Relaxed structures: Ca(111) on C-ended WC(0001) (tungsten carbide structure)

The metal film is strained to fit the substrate, and the learned potential PET-MAD placed it. DFT then relaxed the substrate's upper half and the film's two nearest planes, with the rest of the film rigid.

The strained film alone (28 Ca atoms), relaxed in r2SCAN+rVV10:
28
Lattice="-7.2667 -7.5518 0 2.9067 -10.0691 0 0 0 29.6323" pbc="T T F"
Ca -3.269 -9.062 14.449
Ca 0.727 -8.673 14.405
Ca -4.878 -12.664 14.466
Ca -0.95 -12.323 14.457
Ca -5.539 -5.868 14.489
Ca -1.568 -5.478 14.499
Ca 0.048 -1.872 14.457
Ca -2.828 -13.635 17.58
Ca -5.113 -10.386 17.579
Ca -1.173 -10.033 17.576
Ca 2.766 -9.672 17.582
Ca -3.453 -6.786 17.594
Ca 0.493 -6.43 17.576
Ca -1.79 -3.193 17.599
Ca -4.692 -14.942 20.757
Ca -3.031 -11.346 20.757
Ca 0.913 -10.986 20.757
Ca -5.315 -8.109 20.757
Ca -1.37 -7.75 20.757
Ca -3.654 -4.513 20.757
Ca 0.29 -4.154 20.757
Ca -4.9 -12.664 23.961
Ca -0.955 -12.305 23.961
Ca -3.239 -9.068 23.961
Ca 0.706 -8.708 23.961
Ca -5.523 -5.832 23.961
Ca -1.578 -5.472 23.961
Ca 0.083 -1.876 23.961

The substrate's slab alone (39 C and 39 W atoms), relaxed in r2SCAN+rVV10:
78
Lattice="-7.2667 -7.5518 0 2.9067 -10.0691 0 0 0 29.6323" pbc="T T F"
W -2.907 -15.104 5.5
W -4.36 -12.587 5.5
W -1.454 -12.587 5.5
W -5.814 -10.07 5.5
W -2.907 -10.07 5.5
W 0 -10.07 5.5
W -4.36 -7.552 5.5
W -1.454 -7.552 5.5
W 1.453 -7.552 5.5
W -2.907 -5.035 5.5
W 0 -5.035 5.5
W -1.454 -2.518 5.5
W 0 0 5.5
C -4.36 -15.943 6.859
C -2.907 -13.426 6.859
C -4.36 -10.909 6.859
C -1.454 -10.909 6.859
C 1.453 -10.908 6.859
C -5.814 -8.391 6.859
C -2.907 -8.391 6.859
C 0 -8.391 6.859
C -4.36 -5.874 6.859
C -1.454 -5.874 6.859
C 1.453 -5.874 6.859
C -2.907 -3.357 6.859
C 0 -3.357 6.859
W -2.907 -15.104 8.296
W -4.36 -12.586 8.296
W -1.453 -12.586 8.296
W -5.813 -10.069 8.296
W -2.907 -10.069 8.296
W 0 -10.069 8.296
W -4.36 -7.552 8.296
W -1.453 -7.552 8.296
W 1.453 -7.552 8.296
W -2.907 -5.035 8.296
W 0 -5.035 8.296
W -1.453 -2.517 8.296
W 0 0 8.296
C -4.36 -15.943 9.668
C -2.907 -13.425 9.668
C -4.36 -10.908 9.668
C -1.453 -10.908 9.668
C 1.453 -10.908 9.668
C -5.814 -8.391 9.668
C -2.907 -8.391 9.668
C 0 -8.391 9.668
C -4.36 -5.874 9.668
C -1.453 -5.874 9.668
C 1.453 -5.874 9.668
C -2.907 -3.356 9.668
C 0 -3.356 9.668
W -2.907 -15.104 11.188
W -4.36 -12.586 11.188
W -1.454 -12.586 11.188
W -5.814 -10.069 11.188
W -2.907 -10.069 11.188
W 0 -10.069 11.188
W -4.36 -7.552 11.188
W -1.454 -7.552 11.188
W 1.453 -7.552 11.188
W -2.907 -5.035 11.188
W 0 -5.035 11.188
W -1.454 -2.517 11.188
W 0 0 11.188
C -4.361 -15.943 12.274
C -2.908 -13.425 12.274
C -4.361 -10.908 12.274
C -1.454 -10.908 12.274
C 1.453 -10.908 12.274
C -5.814 -8.391 12.274
C -2.908 -8.391 12.274
C -0.001 -8.391 12.274
C -4.361 -5.873 12.274
C -1.454 -5.873 12.274
C 1.452 -5.873 12.274
C -2.908 -3.356 12.274
C -0.001 -3.356 12.274

The strained film alone (28 Ca atoms), relaxed in r2SCAN+rVV10:
28
Lattice="-7.2667 -7.5518 0 2.9067 -10.0691 0 0 0 29.6323" pbc="T T F"
Ca -4.859 -12.904 14.658
Ca -0.914 -12.544 14.658
Ca -3.198 -9.308 14.658
Ca 0.747 -8.948 14.658
Ca -5.481 -6.071 14.658
Ca -1.537 -5.712 14.658
Ca 0.124 -2.115 14.658
Ca -2.783 -13.857 17.791
Ca -5.067 -10.62 17.791
Ca -1.122 -10.26 17.791
Ca 2.822 -9.901 17.791
Ca -3.406 -7.024 17.791
Ca 0.539 -6.664 17.791
Ca -1.745 -3.428 17.791
Ca -4.653 -15.177 21
Ca -2.992 -11.581 21
Ca 0.953 -11.221 21
Ca -5.276 -8.345 21
Ca -1.331 -7.985 21
Ca -3.615 -4.748 21
Ca 0.33 -4.389 21
Ca -4.861 -12.9 24.204
Ca -0.916 -12.54 24.204
Ca -3.2 -9.303 24.204
Ca 0.745 -8.944 24.204
Ca -5.484 -6.067 24.204
Ca -1.539 -5.707 24.204
Ca 0.122 -2.111 24.204
